Relaxed surfaces of CsGeBi (C2221)

Miller indices refer to the conventional cell with roughly a = 10.0 Å, b = 9.8 Å, c = 9.8 Å. A slab's termination, or an adsorbate's site, needn't be the most stable one. Unless it was free, the lattice is the bulk crystal's, which may come from another functional.

A (110) slab (8 Bi, 8 Cs and 8 Ge atoms), relaxed in r2SCAN:
24
Lattice="7.0266 0 0 0 9.8471 0 0 0 29.4597" pbc="T T F"
Ge 1.626 5.893 8.399
Cs 4.984 7.147 9.287
Cs 1.492 0.064 9.446
Bi 0.01 3.922 9.526
Ge 2.817 4.054 9.683
Bi 1.416 5.99 11.224
Bi 4.89 1.077 11.296
Ge 3.541 8.941 12.82
Bi 6.362 8.785 12.853
Cs 1.387 2.478 13.099
Cs 4.814 4.87 13.139
Ge 4.801 0.929 14.112
Ge 1.325 5.853 15.348
Cs 1.312 9.793 16.321
Cs 4.739 7.401 16.361
Bi 6.791 3.861 16.607
Ge 2.585 4.018 16.64
Bi 4.71 1.067 18.236
Bi 1.236 6 18.163
Ge 3.309 8.978 19.776
Bi 6.116 8.845 19.933
Cs 4.634 4.987 20.014
Cs 1.143 2.224 20.173
Ge 4.5 0.969 21.061

A (110) slab (8 Bi, 8 Cs and 8 Ge atoms), relaxed in r2SCAN:
24
Lattice="7.0266 0 0 0 9.8471 0 0 0 30.0187" pbc="T T F"
Bi 5.022 0.961 8.328
Cs 1.556 2.288 9.71
Cs 4.776 5.161 9.841
Bi 6.607 8.791 9.85
Ge 3.798 9.034 10.088
Ge 5.207 1.043 11.162
Ge 1.342 5.74 11.791
Bi 6.816 3.787 13.128
Ge 2.627 3.937 13.106
Cs 1.587 0.023 13.263
Cs 4.891 7.438 13.3
Bi 1.341 5.954 14.598
Bi 4.965 1.03 15.421
Cs 1.416 2.514 16.719
Cs 4.719 4.947 16.756
Bi 6.517 8.711 16.89
Ge 3.679 8.861 16.913
Ge 4.965 0.817 18.228
Ge 1.099 5.967 18.857
Ge 2.508 4.11 19.93
Cs 1.53 0.238 20.177
Bi 6.725 3.867 20.168
Cs 4.75 7.211 20.309
Bi 1.285 5.884 21.691

A (100) slab (12 Bi, 12 Cs and 12 Ge atoms), relaxed in r2SCAN:
36
Lattice="9.8089 0 0 0 9.8471 0 0 0 31.4754" pbc="T T F"
Cs 2.586 2.647 8.204
Bi 8.896 1.204 9.497
Bi 1.213 8.922 9.487
Ge 5.64 3.877 9.904
Ge 3.867 5.699 9.89
Cs 5.233 9.58 10.605
Cs 9.561 5.247 10.811
Ge 1.152 1.126 11.449
Ge 9.153 9.176 11.564
Bi 3.637 3.709 11.909
Bi 5.803 5.83 11.907
Cs 7.45 2.421 13.183
Cs 2.356 7.376 13.216
Bi 3.875 0.996 14.637
Bi 6.023 8.729 14.65
Ge 0.87 3.944 14.817
Ge 8.876 5.783 14.82
Cs 0.035 9.819 15.578
Cs 4.87 4.896 15.897
Ge 5.838 0.86 16.656
Ge 4.034 8.868 16.659
Bi 8.69 3.805 16.825
Bi 1.029 5.92 16.839
Cs 2.548 2.453 18.26
Cs 7.264 7.345 18.293
Bi 8.911 0.907 19.569
Bi 1.267 8.632 19.567
Ge 5.56 4.252 19.911
Ge 3.752 6.049 20.026
Cs 5.153 0.323 20.665
Cs 9.48 4.656 20.871
Ge 1.038 0.776 21.585
Ge 9.074 8.801 21.571
Bi 3.691 3.998 21.988
Bi 5.817 6.128 21.978
Cs 2.318 7.57 23.271

A (111) slab (8 Bi, 8 Cs and 8 Ge atoms), relaxed in r2SCAN with the first 6 atoms held:
24
Lattice="7.0266 0 0 0.1801 12.0957 0 0 0 26.9128" pbc="T T F"
Cs 5.075 2.989 12.505
Cs 1.772 8.965 12.605
Ge 5.216 7.003 12.692
Bi 1.566 0.912 13.004
Cs 1.718 5.012 13.908
Cs 5.129 10.951 14.061
Cs 4.789 3.029 8.64
Cs 1.877 9.05 8.558
Bi 0.039 0.128 10.48
Bi 6.734 6.105 10.456
Bi 5.283 8.747 10.452
Ge 2.858 0.224 10.557
Ge 1.6 2.459 10.629
Ge 3.915 6.282 10.589
Ge 3.751 2.14 15.972
Bi 5.068 4.652 16.136
Bi 6.596 2.033 16.16
Bi 7.002 8.055 16.2
Ge 2.82 8.16 16.162
Ge 1.556 10.418 16.164
Ge 4.8 2.773 18.2
Cs 5.038 11.056 18.243
Cs 1.526 4.816 18.356
Bi 1.592 8.944 18.548

A (310) slab (16 Bi, 16 Cs and 16 Ge atoms), relaxed in r2SCAN with the first 20 atoms held:
48
Lattice="9.8471 0 0 0 15.55 0 0 0 29.7662" pbc="T T F"
Cs 0 14.937 12.375
Cs 2.462 7.124 12.53
Bi 1.061 10.99 12.68
Bi 3.863 0.807 13.218
Bi 8.786 8.962 13.374
Bi 5.984 14.329 13.912
Cs 7.385 2.646 14.062
Cs 4.924 10.383 14.217
Ge 5.838 6.265 14.538
Ge 8.932 11.484 14.643
Ge 4.009 4.554 15.123
Ge 0.915 9.773 15.228
Cs 0 5.655 15.549
Cs 2.462 13.393 15.704
Bi 1.061 1.709 15.855
Bi 3.863 7.076 16.392
Bi 8.786 15.231 16.548
Bi 5.984 5.048 17.086
Cs 7.385 8.914 17.236
Cs 4.924 1.102 17.391
Ge 5.881 9.051 8.285
Ge 4.128 7.363 8.89
Cs 9.591 8.102 9.171
Cs 2.859 0.798 9.299
Bi 1.411 4.515 9.494
Bi 3.743 9.977 9.864
Bi 9.045 2.538 10.031
Cs 7.092 11.887 10.701
Cs 5.346 4.284 10.953
Bi 5.863 8.175 10.982
Ge 5.841 15.533 11.385
Ge 9.325 4.905 11.499
Ge 1.216 3.11 11.952
Ge 3.998 13.838 11.965
Ge 8.922 2.2 17.801
Ge 6.139 12.928 17.814
Ge 4.401 11.133 18.267
Ge 0.917 0.505 18.381
Bi 0.939 7.863 18.784
Cs 0.423 11.754 18.813
Cs 2.169 4.151 19.065
Bi 4.121 13.5 19.735
Bi 8.666 6.061 19.902
Bi 6.334 11.524 20.272
Cs 7.782 15.24 20.467
Cs 4.668 7.936 20.595
Ge 9.052 8.675 20.876
Ge 0.957 6.987 21.481
